Relaxed crystal structures

NaNiAsO4 (R-3), relaxed in r2SCAN:
{"group": "R-3", "cell": {"a": 4.942, "c": 26.4}, "sites": [["Ni", "6c", 0, 0, 0.1645], ["As", "6c", 0, 0, 0.5662], ["O", "6c", 0, 0, 0.6289], ["O", "18f", 0.3338, 0.0096, 0.5457], ["Na", "6c", 0, 0, 0.2872]]}

NaNiFeO3 (P21/m), relaxed in r2SCAN:
{"group": "P2_1/m", "cell": {"a": 5.18, "b": 3.015, "c": 7.698, "beta": 89.88}, "sites": [["Na", "2e", 0.2413, 0.25, -0.0046], ["Fe", "2e", 0.4139, 0.75, 0.3269], ["Ni", "2e", 0.9184, 0.25, 0.3409], ["O", "2e", 0.26, 0.25, 0.5023], ["O", "2e", 0.0897, 0.75, 0.2065], ["O", "2e", 0.576, 0.25, 0.2053]]}

NaNi3CoO5 (P2/m), relaxed in r2SCAN:
{"group": "P2/m", "cell": {"a": 5.095, "b": 2.921, "c": 12.478, "beta": 97.65}, "sites": [["Na", "1a", 0, 0, 0], ["Na", "1e", 0.5, 0.5, 0], ["Co", "2m", 0.4048, 0, 0.2085], ["Ni", "2n", 0.9015, 0.5, 0.2045], ["Ni", "2m", 0.8025, 0, 0.402], ["Ni", "2n", 0.3006, 0.5, 0.4028], ["O", "2m", 0.6918, 0, 0.1273], ["O", "2n", 0.2274, 0.5, 0.1308], ["O", "2m", 0.1131, 0, 0.3065], ["O", "2n", 0.5888, 0.5, 0.3028], ["O", "1g", 0.5, 0, 0.5], ["O", "1f", 0, 0.5, 0.5]]}

NaNi3ScO5 (P2/m), relaxed in r2SCAN:
{"group": "P2/m", "cell": {"a": 5.192, "b": 3.055, "c": 12.716, "beta": 98.24}, "sites": [["Na", "1a", 0, 0, 0], ["Na", "1e", 0.5, 0.5, 0], ["Sc", "2m", 0.4044, 0, 0.2096], ["Ni", "2n", 0.9015, 0.5, 0.2091], ["Ni", "2m", 0.8038, 0, 0.4064], ["Ni", "2n", 0.2989, 0.5, 0.4074], ["O", "2m", 0.7092, 0, 0.127], ["O", "2n", 0.212, 0.5, 0.1264], ["O", "2m", 0.1017, 0, 0.3149], ["O", "2n", 0.6031, 0.5, 0.3153], ["O", "1g", 0.5, 0, 0.5], ["O", "1f", 0, 0.5, 0.5]]}

KNaNi2H6 (P63/mmc), relaxed in r2SCAN:
{"group": "P6_3/mmc", "cell": {"a": 5.087, "c": 8.536}, "sites": [["Na", "2a", 0, 0, 0], ["K", "2d", "1/3", "2/3", 0.75], ["Ni", "4f", "1/3", "2/3", 0.1068], ["H", "6g", 0.5, 0, 0], ["H", "6h", 0.2087, 0.4174, 0.25]]}

CsNaNi2H6 (P63/mmc), relaxed in r2SCAN:
{"group": "P6_3/mmc", "cell": {"a": 5.628, "c": 8.162}, "sites": [["Cs", "2a", 0, 0, 0], ["Na", "2c", "1/3", "2/3", 0.25], ["Ni", "4f", "1/3", "2/3", 0.6033], ["H", "6g", 0.5, 0, 0], ["H", "6h", 0.7774, 0.5548, 0.25]]}

NaNi4O4F (P2/m), relaxed in r2SCAN:
{"group": "P2/m", "cell": {"a": 5.175, "b": 2.993, "c": 12.492, "beta": 97.65}, "sites": [["Na", "1a", 0, 0, 0], ["Na", "1e", 0.5, 0.5, 0], ["Ni", "2m", 0.4206, 0, 0.217], ["Ni", "2n", 0.8922, 0.5, 0.2106], ["Ni", "2m", 0.8045, 0, 0.4049], ["Ni", "2n", 0.3007, 0.5, 0.4043], ["O", "2m", 0.7066, 0, 0.1258], ["F", "2n", 0.2077, 0.5, 0.1159], ["O", "2m", 0.1091, 0, 0.307], ["O", "2n", 0.6025, 0.5, 0.3115], ["O", "1g", 0.5, 0, 0.5], ["O", "1f", 0, 0.5, 0.5]]}

NaNi3GaO5 (P2/m), relaxed in r2SCAN:
{"group": "P2/m", "cell": {"a": 5.154, "b": 2.98, "c": 12.544, "beta": 97.41}, "sites": [["Na", "1a", 0, 0, 0], ["Na", "1e", 0.5, 0.5, 0], ["Ga", "2m", 0.3992, 0, 0.2037], ["Ni", "2n", 0.8996, 0.5, 0.2093], ["Ni", "2m", 0.8037, 0, 0.4041], ["Ni", "2n", 0.3031, 0.5, 0.405], ["O", "2m", 0.6977, 0, 0.1287], ["O", "2n", 0.2162, 0.5, 0.1285], ["O", "2m", 0.1205, 0, 0.3081], ["O", "2n", 0.597, 0.5, 0.3088], ["O", "1g", 0.5, 0, 0.5], ["O", "1f", 0, 0.5, 0.5]]}

NaNi3AlO5 (P2/m), relaxed in r2SCAN:
{"group": "P2/m", "cell": {"a": 5.107, "b": 2.93, "c": 12.503, "beta": 97.28}, "sites": [["Na", "1a", 0, 0, 0], ["Na", "1e", 0.5, 0.5, 0], ["Al", "2m", 0.3991, 0, 0.204], ["Ni", "2n", 0.8991, 0.5, 0.207], ["Ni", "2m", 0.8034, 0, 0.402], ["Ni", "2n", 0.3024, 0.5, 0.4041], ["O", "2m", 0.6877, 0, 0.1294], ["O", "2n", 0.2276, 0.5, 0.1321], ["O", "2m", 0.1256, 0, 0.3051], ["O", "2n", 0.5887, 0.5, 0.3043], ["O", "1g", 0.5, 0, 0.5], ["O", "1f", 0, 0.5, 0.5]]}

NaNi3AlO5 (P21/m), relaxed in r2SCAN:
{"group": "P2_1/m", "cell": {"a": 5.116, "b": 2.925, "c": 12.479, "beta": 97.17}, "sites": [["Na", "2e", 0.2444, 0.25, 0.0052], ["Al", "2e", 0.6504, 0.25, 0.2036], ["Ni", "2e", 0.1499, 0.75, 0.207], ["Ni", "2e", 0.0532, 0.25, 0.4014], ["Ni", "2e", 0.5529, 0.75, 0.4045], ["O", "2e", 0.9381, 0.25, 0.1287], ["O", "2e", 0.4793, 0.75, 0.1319], ["O", "2e", 0.3775, 0.25, 0.3054], ["O", "2e", 0.8372, 0.75, 0.3037], ["O", "2e", 0.7564, 0.25, 0.5023]]}

NaNi3GaO5 (P21/m), relaxed in r2SCAN:
{"group": "P2_1/m", "cell": {"a": 5.159, "b": 2.978, "c": 12.529, "beta": 97.39}, "sites": [["Na", "2e", 0.2418, 0.25, 0.0033], ["Ga", "2e", 0.6494, 0.25, 0.2032], ["Ni", "2e", 0.1502, 0.75, 0.2096], ["Ni", "2e", 0.0536, 0.25, 0.4037], ["Ni", "2e", 0.5531, 0.75, 0.4053], ["O", "2e", 0.948, 0.25, 0.1287], ["O", "2e", 0.4671, 0.75, 0.1281], ["O", "2e", 0.3718, 0.25, 0.3082], ["O", "2e", 0.8454, 0.75, 0.3085], ["O", "2e", 0.7542, 0.25, 0.5017]]}

NaNi3GaO5 (R3m), relaxed in r2SCAN:
{"group": "R3m", "cell": {"a": 2.981, "c": 37.847}, "sites": [["Na", "3a", 0, 0, 0], ["Ga", "3a", 0, 0, 0.4078], ["Ni", "3a", 0, 0, 0.8097], ["Ni", "3a", 0, 0, 0.2065], ["Ni", "3a", 0, 0, 0.6036], ["O", "3a", 0, 0, 0.7163], ["O", "3a", 0, 0, 0.1052], ["O", "3a", 0, 0, 0.5035], ["O", "3a", 0, 0, 0.9002], ["O", "3a", 0, 0, 0.2966]]}
